Relaxed structures: C2/m BiS2(110) on P63/mmc MoS2(0001)

1 cell of BiS2(110) on 9 of MoS2(0001), with [1-10] along [5-4-10]; the film is strained by +3.9% and +0.0% in the plane and −1.3% along its normal. The learned potential PET-MAD placed the film on the substrate, for up to three pairs of terminations. DFT then relaxed up to 6 Å on each side of the interface, with the rest of the substrate held and the rest of the film rigid, and the same atoms of each slab alone.

The interface (24 Bi, 36 Mo and 120 S atoms), relaxed in r2SCAN+rVV10:
180
Lattice="-1.5874 8.2483 0 -9.5243 0 0 0 0 60.48" pbc="T T F"
S -7.938 0.918 7.25
S -4.763 0.918 7.25
S -1.589 0.918 7.25
S -9.525 3.667 7.25
S -6.351 3.667 7.25
S -3.176 3.667 7.25
S -7.938 6.417 7.25
S -4.763 6.417 7.25
S -1.589 6.417 7.25
Mo -9.527 1.833 8.805
Mo -6.352 1.833 8.805
Mo -3.177 1.833 8.805
Mo -7.939 4.583 8.805
Mo -4.764 4.583 8.805
Mo -1.59 4.583 8.805
Mo -9.527 7.332 8.805
Mo -6.352 7.332 8.805
Mo -3.177 7.332 8.805
S -7.939 0.918 10.361
S -4.764 0.918 10.361
S -1.589 0.918 10.361
S -9.526 3.668 10.361
S -6.352 3.668 10.361
S -3.177 3.668 10.361
S -7.939 6.417 10.361
S -4.764 6.417 10.361
S -1.589 6.417 10.361
S -9.524 1.833 13.411
S -6.349 1.833 13.411
S -3.175 1.833 13.411
S -7.937 4.582 13.411
S -4.762 4.582 13.411
S -1.587 4.582 13.411
S -9.524 7.332 13.411
S -6.349 7.332 13.411
S -3.175 7.332 13.411
Mo -7.937 0.916 14.967
Mo -4.762 0.916 14.967
Mo -1.587 0.916 14.967
Mo -9.524 3.666 14.967
Mo -6.35 3.666 14.967
Mo -3.175 3.666 14.967
Mo -7.937 6.415 14.967
Mo -4.762 6.415 14.967
Mo -1.587 6.415 14.967
S -9.524 1.833 16.522
S -6.349 1.833 16.522
S -3.175 1.833 16.522
S -7.937 4.582 16.522
S -4.762 4.582 16.522
S -1.587 4.582 16.522
S -9.524 7.332 16.522
S -6.349 7.332 16.522
S -3.175 7.332 16.522
S -7.937 0.916 19.612
S -4.762 0.916 19.612
S -1.587 0.916 19.612
S -9.524 3.666 19.612
S -6.35 3.666 19.612
S -3.175 3.666 19.612
S -7.937 6.415 19.612
S -4.762 6.415 19.612
S -1.587 6.415 19.612
Mo -9.524 1.833 21.168
Mo -6.349 1.833 21.168
Mo -3.175 1.833 21.168
Mo -7.937 4.582 21.168
Mo -4.762 4.582 21.168
Mo -1.587 4.582 21.168
Mo -9.524 7.332 21.168
Mo -6.349 7.332 21.168
Mo -3.175 7.332 21.168
S -7.937 0.916 22.724
S -4.762 0.916 22.724
S -1.587 0.916 22.724
S -9.524 3.666 22.724
S -6.35 3.666 22.724
S -3.175 3.666 22.724
S -7.937 6.415 22.724
S -4.762 6.415 22.724
S -1.587 6.415 22.724
S -9.525 1.843 25.803
S -6.357 1.839 25.79
S -3.173 1.844 25.793
S -7.943 4.588 25.792
S -4.759 4.585 25.796
S -1.582 4.589 25.805
S -9.533 7.337 25.795
S -6.349 7.341 25.79
S -3.17 7.335 25.798
Mo -4.768 0.933 27.343
Mo -1.593 0.92 27.349
Mo -6.356 3.67 27.344
Mo -7.943 6.423 27.342
Mo -4.759 6.421 27.346
Mo -7.936 0.918 27.353
Mo -9.523 3.676 27.364
Mo -3.169 3.671 27.354
Mo -1.586 6.42 27.361
S -9.527 1.83 28.904
S -6.355 1.841 28.911
S -3.18 1.837 28.906
S -7.928 4.603 28.9
S -4.766 4.581 28.898
S -1.585 4.587 28.922
S -9.523 7.336 28.916
S -6.353 7.347 28.881
S -3.176 7.34 28.915
S -8.831 3.445 31.748
Bi -5.352 6.316 31.805
Bi -1.334 1.996 32.101
S -7.71 7.041 32.169
S -4.868 2.519 32.494
S -9.028 0.177 32.926
S -1.766 6.454 33.03
S -5.715 4.183 33.364
S -4.614 7.999 33.641
Bi -9.119 4.89 33.904
Bi -5.497 0.487 34.296
S -1.716 3.276 34.314
Bi -4.088 5.559 35.272
S -7.785 2.616 35.391
Bi -0.321 1.106 35.63
S -6.541 6.224 35.915
S -3.829 1.608 36.368
S -10.128 5.639 36.75
S -9.476 7.625 36.768
S -4.702 3.391 36.939
S -3.501 7.092 37.494
Bi -8.047 3.867 37.85
S -0.674 2.404 38.008
Bi -5.943 7.702 38.222
Bi -3.153 4.679 38.965
S -6.827 1.718 39.172
Bi -8.98 0.259 39.324
S -5.592 5.289 39.685
S -2.809 0.74 40.239
S -9.149 4.74 40.414
S -8.564 6.737 40.551
S -3.79 2.503 40.722
S -2.589 6.205 41.277
Bi -7.134 2.979 41.633
S -9.286 1.516 41.791
Bi -5.031 6.815 42.005
Bi -2.24 3.791 42.748
S -5.915 0.831 42.955
Bi -9.655 7.62 43.108
S -4.68 4.402 43.468
S -3.484 8.101 44.022
S -8.237 3.853 44.197
S -7.651 5.85 44.334
S -2.877 1.616 44.505
S -1.677 5.318 45.06
Bi -6.222 2.092 45.416
S -8.374 0.629 45.574
Bi -4.118 5.927 45.788
Bi -1.328 2.904 46.531
S -6.589 8.192 46.738
Bi -8.742 6.733 46.891
S -3.767 3.514 47.251
S -2.571 7.213 47.805
S -7.324 2.966 47.98
S -6.739 4.963 48.117
S -1.835 0.765 48.384
S -10.256 4.385 48.824
Bi -5.384 1.247 49.12
S -9.026 7.995 49.358
Bi -3.166 5.052 49.48
Bi -9.696 1.88 50.429
S -5.592 7.354 50.534
Bi -7.727 5.704 50.973
S -2.63 2.655 51.201
S -1.529 6.396 51.368
S -6.241 2.135 51.731
S -5.561 4.103 51.678
S -2.333 8.085 52.208
S -9.036 3.548 52.615
Bi -4.443 0.344 52.727
Bi -1.837 4.316 53.004
S -7.907 7.027 53.238

The strained slab of C2/m BiS2(110) alone (24 Bi and 48 S atoms), relaxed in r2SCAN+rVV10:
72
Lattice="-1.5874 8.2483 0 -9.5243 0 0 0 0 35.84" pbc="T T F"
S -8.937 3.596 7.092
Bi -5.476 6.284 7.298
Bi -1.302 2.037 7.596
S -7.786 7.076 7.664
S -4.925 2.536 8.057
S -9.008 0.235 8.517
S -1.757 6.518 8.646
S -5.761 4.208 8.922
S -4.662 7.969 9.073
Bi -9.111 4.916 9.351
Bi -5.528 0.505 9.839
S -1.706 3.283 9.797
Bi -4.098 5.59 10.792
S -7.783 2.62 10.912
Bi -0.317 1.115 11.158
S -6.546 6.241 11.444
S -3.836 1.622 11.876
S -10.113 5.648 12.254
S -9.475 7.64 12.289
S -4.701 3.406 12.46
S -3.501 7.107 13.015
Bi -8.046 3.882 13.371
S -0.673 2.419 13.529
Bi -5.942 7.717 13.743
Bi -3.152 4.694 14.485
S -6.826 1.733 14.693
Bi -8.979 0.274 14.845
S -5.591 5.304 15.206
S -2.808 0.755 15.76
S -9.148 4.755 15.935
S -8.563 6.753 16.072
S -3.789 2.518 16.243
S -2.588 6.22 16.798
Bi -7.133 2.994 17.154
S -9.285 1.532 17.312
Bi -5.03 6.83 17.526
Bi -2.239 3.806 18.268
S -5.914 0.846 18.476
Bi -9.654 7.635 18.628
S -4.679 4.417 18.989
S -3.483 8.116 19.543
S -8.236 3.868 19.718
S -7.65 5.865 19.855
S -2.877 1.631 20.026
S -1.676 5.333 20.581
Bi -6.221 2.107 20.937
S -8.373 0.644 21.095
Bi -4.117 5.942 21.309
Bi -1.327 2.919 22.051
S -6.589 8.207 22.259
Bi -8.742 6.748 22.411
S -3.766 3.529 22.772
S -2.571 7.228 23.326
S -7.323 2.981 23.501
S -6.738 4.978 23.638
S -1.834 0.78 23.904
S -10.255 4.399 24.345
Bi -5.383 1.262 24.641
S -9.025 8.01 24.879
Bi -3.165 5.067 25.001
Bi -9.695 1.895 25.95
S -5.591 7.369 26.055
Bi -7.726 5.719 26.494
S -2.629 2.67 26.722
S -1.528 6.411 26.889
S -5.56 4.118 27.198
S -6.24 2.15 27.252
S -2.332 8.1 27.729
S -9.035 3.563 28.136
Bi -4.442 0.359 28.247
Bi -1.836 4.331 28.525
S -7.906 7.042 28.759
